Relaxed structures: Immm CsS(011) on P63/mmc MoTe2(0001)

3 cells of CsS(011) on 8 of MoTe2(0001), with [11-1] along [1-100]; the film is strained by +0.9% and −2.6% in the plane and +0.9% along its normal. The learned potential PET-MAD placed the film on the substrate, for up to three pairs of terminations. DFT then relaxed up to 6 Å on each side of the interface, with the rest of the substrate held and the rest of the film rigid, and the same atoms of each slab alone.

The interface (24 Cs, 32 Mo, 24 S and 64 Te atoms), relaxed in r2SCAN+rVV10:
144
Lattice="0 6.1415 0 -14.1833 0 0 0 0 61.44" pbc="T T F"
Te -12.415 1.024 6.7
Te -8.869 1.024 6.7
Te -5.324 1.024 6.7
Te -1.778 1.024 6.7
Te -10.642 4.094 6.7
Te -7.097 4.094 6.7
Te -3.551 4.094 6.7
Te -0.005 4.094 6.7
Mo -10.644 2.048 8.49
Mo -7.099 2.048 8.49
Mo -3.553 2.048 8.49
Mo -0.007 2.048 8.49
Mo -12.417 5.119 8.49
Mo -8.871 5.119 8.49
Mo -5.326 5.119 8.49
Mo -1.78 5.119 8.49
Te -12.416 1.024 10.284
Te -8.87 1.024 10.284
Te -5.325 1.024 10.284
Te -1.779 1.024 10.284
Te -10.643 4.094 10.284
Te -7.098 4.094 10.284
Te -3.552 4.094 10.284
Te -0.006 4.094 10.284
Te -10.637 2.047 13.762
Te -7.092 2.047 13.762
Te -3.546 2.047 13.762
Te 0 2.047 13.762
Te -12.41 5.118 13.762
Te -8.865 5.118 13.762
Te -5.319 5.118 13.762
Te -1.773 5.118 13.762
Mo -12.41 1.024 15.557
Mo -8.865 1.024 15.557
Mo -5.319 1.024 15.557
Mo -1.773 1.024 15.557
Mo -10.637 4.094 15.557
Mo -7.092 4.094 15.557
Mo -3.546 4.094 15.557
Mo 0 4.094 15.557
Te -10.637 2.047 17.352
Te -7.092 2.047 17.352
Te -3.546 2.047 17.352
Te 0 2.047 17.352
Te -12.41 5.118 17.352
Te -8.865 5.118 17.352
Te -5.319 5.118 17.352
Te -1.773 5.118 17.352
Te -12.41 1.024 20.881
Te -8.865 1.024 20.881
Te -5.319 1.024 20.881
Te -1.773 1.024 20.881
Te -10.637 4.094 20.881
Te -7.092 4.094 20.881
Te -3.546 4.094 20.881
Te 0 4.094 20.881
Mo -10.637 2.047 22.677
Mo -7.092 2.047 22.677
Mo -3.546 2.047 22.677
Mo 0 2.047 22.677
Mo -12.41 5.118 22.677
Mo -8.865 5.118 22.677
Mo -5.319 5.118 22.677
Mo -1.773 5.118 22.677
Te -12.41 1.024 24.472
Te -8.865 1.024 24.472
Te -5.319 1.024 24.472
Te -1.773 1.024 24.472
Te -10.637 4.094 24.472
Te -7.092 4.094 24.472
Te -3.546 4.094 24.472
Te 0 4.094 24.472
Te -5.29 5.125 27.948
Te -3.518 2.05 27.961
Te -14.152 2.053 27.962
Te -10.62 2.058 27.956
Te -7.064 2.055 27.959
Te -12.384 5.127 27.965
Te -8.841 5.126 27.959
Te -1.747 5.121 27.963
Mo -8.849 1.04 29.748
Mo -12.379 1.033 29.764
Mo -5.292 1.019 29.753
Mo -1.741 1.03 29.756
Mo -14.154 4.098 29.759
Mo -10.614 4.098 29.757
Mo -7.053 4.11 29.751
Mo -3.53 4.1 29.754
Te -3.514 2.049 31.54
Te -7.075 2.058 31.531
Te -8.825 5.136 31.528
Te -1.756 5.113 31.537
Te -14.151 2.058 31.553
Te -10.61 2.052 31.56
Te -12.384 5.126 31.557
Te -5.293 5.123 31.564
Cs -0.589 0.272 34.998
Cs -5.319 2.288 35.005
Cs -10.084 4.295 35.001
S -11.523 1.221 35.482
S -2.071 3.329 35.491
S -6.82 5.326 35.479
S -12.06 0.026 37.127
S -2.597 2.105 37.121
S -7.338 4.127 37.128
Cs -8.799 1.05 37.629
Cs -13.52 3.101 37.633
Cs -4.078 5.172 37.628
Cs -11.879 0.194 40.615
Cs -2.423 2.241 40.615
Cs -7.151 4.288 40.615
S -8.597 1.221 41.17
S -13.325 3.269 41.17
S -3.869 5.316 41.17
S -13.896 2.036 42.776
S -4.441 4.083 42.776
S -9.168 6.13 42.776
Cs -5.884 1.014 43.327
Cs -10.612 3.062 43.327
Cs -1.156 5.109 43.327
Cs -9.066 0.142 46.319
Cs -13.793 2.189 46.319
Cs -4.338 4.237 46.319
S -5.784 1.17 46.874
S -10.512 3.217 46.874
S -1.056 5.264 46.874
S -11.083 1.984 48.48
S -1.628 4.032 48.48
S -6.355 6.079 48.48
Cs -3.071 0.963 49.03
Cs -7.799 3.01 49.03
Cs -12.527 5.058 49.03
Cs -6.246 0.103 52.013
Cs -10.974 2.15 52.013
Cs -1.518 4.197 52.013
S -2.994 1.129 52.551
S -7.721 3.176 52.551
S -12.449 5.224 52.551
S -8.252 1.937 54.182
S -12.98 3.985 54.182
S -3.525 6.032 54.182
Cs -0.274 0.889 54.723
Cs -5.002 2.936 54.723
Cs -9.729 4.983 54.723

The strained slab of Immm CsS(011) alone (24 Cs and 24 S atoms), relaxed in r2SCAN+rVV10:
48
Lattice="0 6.1415 0 -14.1833 0 0 0 0 33.6" pbc="T T F"
Cs -0.506 0.324 6.897
Cs -5.242 2.371 6.906
Cs -9.96 4.421 6.901
S -1.992 3.363 7.447
S -11.444 1.32 7.457
S -6.718 5.416 7.456
S -11.991 0.068 9.071
S -2.535 2.12 9.069
S -7.265 4.169 9.074
Cs -8.725 1.1 9.625
Cs -13.451 3.137 9.618
Cs -3.994 5.196 9.615
Cs -11.853 0.23 12.595
Cs -2.397 2.277 12.595
Cs -7.125 4.325 12.595
S -8.572 1.258 13.15
S -13.3 3.305 13.15
S -3.844 5.352 13.15
S -9.143 0.025 14.756
S -13.87 2.073 14.756
S -4.415 4.12 14.756
Cs -5.859 1.051 15.307
Cs -10.586 3.098 15.307
Cs -1.131 5.146 15.307
Cs -9.04 0.179 18.299
Cs -13.768 2.226 18.299
Cs -4.312 4.273 18.299
S -5.759 1.207 18.854
S -10.487 3.254 18.854
S -1.031 5.301 18.854
S -11.058 2.021 20.46
S -1.602 4.068 20.46
S -6.33 6.116 20.46
Cs -3.046 1 21.011
Cs -7.773 3.047 21.011
Cs -12.501 5.094 21.011
Cs -6.221 0.14 23.994
Cs -10.948 2.187 23.994
Cs -1.493 4.234 23.994
S -2.968 1.166 24.531
S -7.696 3.213 24.531
S -12.424 5.26 24.531
S -8.227 1.974 26.162
S -12.955 4.021 26.162
S -3.499 6.069 26.162
Cs -0.248 0.925 26.703
Cs -4.976 2.973 26.703
Cs -9.704 5.02 26.703
